Relaxed structures: YV2Al4

Films of YV2Al4 with (101) faces were cut to different thicknesses. Each has the bulk's composition, and bare surfaces. Indices refer to the conventional cell of the ordered crystal (I4/mmm). The in-plane lattice was held at the bulk's, and all atoms relaxed.

The (101) surface of YV2Al4 (I4/mmm), 4.1 Å film, relaxed in r2SCAN (VASP):
7
Lattice="5.411 -0.0006 0 -1.2394 5.2671 0 0 0 15.4793" pbc="T T F"
Al 0.272 1.473 6.485
Al 2.8 4.665 6.485
V 0.072 4.228 6.905
Y 2.933 1.962 7.74
V -0.856 4.964 8.574
Al 0.183 2.452 8.994
Al 1.827 4.527 8.994

The (101) surface of YV2Al4 (I4/mmm), 4.1 Å film, relaxed in PBEsol (GPAW):
7
Lattice="5.3911 0 0 -1.2342 5.2479 0 0 0 15.4793" pbc="T T F"
Al 0.264 1.515 6.449
Al 2.743 4.644 6.449
V 0.03 4.246 6.934
Y 2.923 1.955 7.74
V -0.811 4.912 8.545
Al 0.19 2.396 9.03
Al 1.868 4.514 9.03

The (101) surface of YV2Al4 (I4/mmm), 8.2 Å film, relaxed in r2SCAN (VASP):
14
Lattice="5.411 -0.0006 0 -1.2394 5.2671 0 0 0 19.5657" pbc="T T F"
Al 0.16 1.565 6.498
Al 2.684 4.753 6.498
V -0.005 4.29 6.945
Y 2.806 2.063 7.669
V -1.014 5.088 8.755
Al 0.014 2.581 8.988
Al 1.662 4.662 8.988
Al 1.726 1.225 10.577
Al 3.374 3.306 10.577
V 4.402 0.799 10.811
Y 0.582 3.824 11.897
V 3.394 1.597 12.621
Al 0.704 1.134 13.068
Al 3.229 4.322 13.068

The (101) surface of YV2Al4 (I4/mmm), 8.2 Å film, relaxed in PBEsol (GPAW):
14
Lattice="5.3911 0 0 -1.2342 5.2479 0 0 0 19.5657" pbc="T T F"
Al 0.158 1.579 6.487
Al 2.656 4.733 6.487
V -0.026 4.291 6.965
Y 2.791 2.06 7.688
V -1.009 5.07 8.749
Al 0.01 2.566 8.99
Al 1.661 4.65 8.99
Al 1.716 1.216 10.576
Al 3.366 3.3 10.576
V 4.386 0.796 10.816
Y 0.586 3.806 11.877
V 3.402 1.575 12.601
Al 0.721 1.133 13.078
Al 3.219 4.287 13.078

The (101) surface of YV2Al4 (I4/mmm), 12.3 Å film, relaxed in r2SCAN (VASP):
21
Lattice="5.411 -0.0006 0 -1.2394 5.2671 0 0 0 23.6522" pbc="T T F"
Al 0.2 1.543 6.487
Al 2.715 4.719 6.487
V 0.067 4.232 6.894
Y 2.847 2.03 7.632
V -1.024 5.096 8.729
Al 0.003 2.581 8.986
Al 1.66 4.672 8.986
Al 1.686 1.278 10.577
Al 3.314 3.333 10.577
V 4.376 0.819 10.828
Y 0.455 3.925 11.826
V 3.185 1.762 12.824
Al 0.464 1.305 13.075
Al 3.008 4.516 13.075
Al 2.146 0.001 14.666
Al 4.662 3.177 14.666
V 1.934 2.753 14.923
Y 4.714 0.551 16.02
V 0.843 3.617 16.758
Al 1.95 1.039 17.165
Al 3.607 3.13 17.165

The (101) surface of YV2Al4 (I4/mmm), 12.3 Å film, relaxed in PBEsol (GPAW):
21
Lattice="5.3911 0 0 -1.2342 5.2479 0 0 0 23.6522" pbc="T T F"
Al 0.149 1.6 6.493
Al 2.633 4.737 6.493
V -0.034 4.297 6.998
Y 2.795 2.057 7.687
V -1.033 5.089 8.764
Al -0.008 2.576 9.016
Al 1.648 4.666 9.016
Al 1.687 1.28 10.602
Al 3.298 3.313 10.602
V 4.373 0.806 10.801
Y 0.454 3.911 11.826
V 3.161 1.767 12.851
Al 0.455 1.294 13.051
Al 3.002 4.509 13.051
Al -0.739 3.155 14.637
Al 0.917 5.245 14.637
V 1.941 2.733 14.888
Y 4.739 0.517 15.966
V 0.942 3.524 16.654
Al 1.993 0.973 17.159
Al 3.666 3.085 17.159
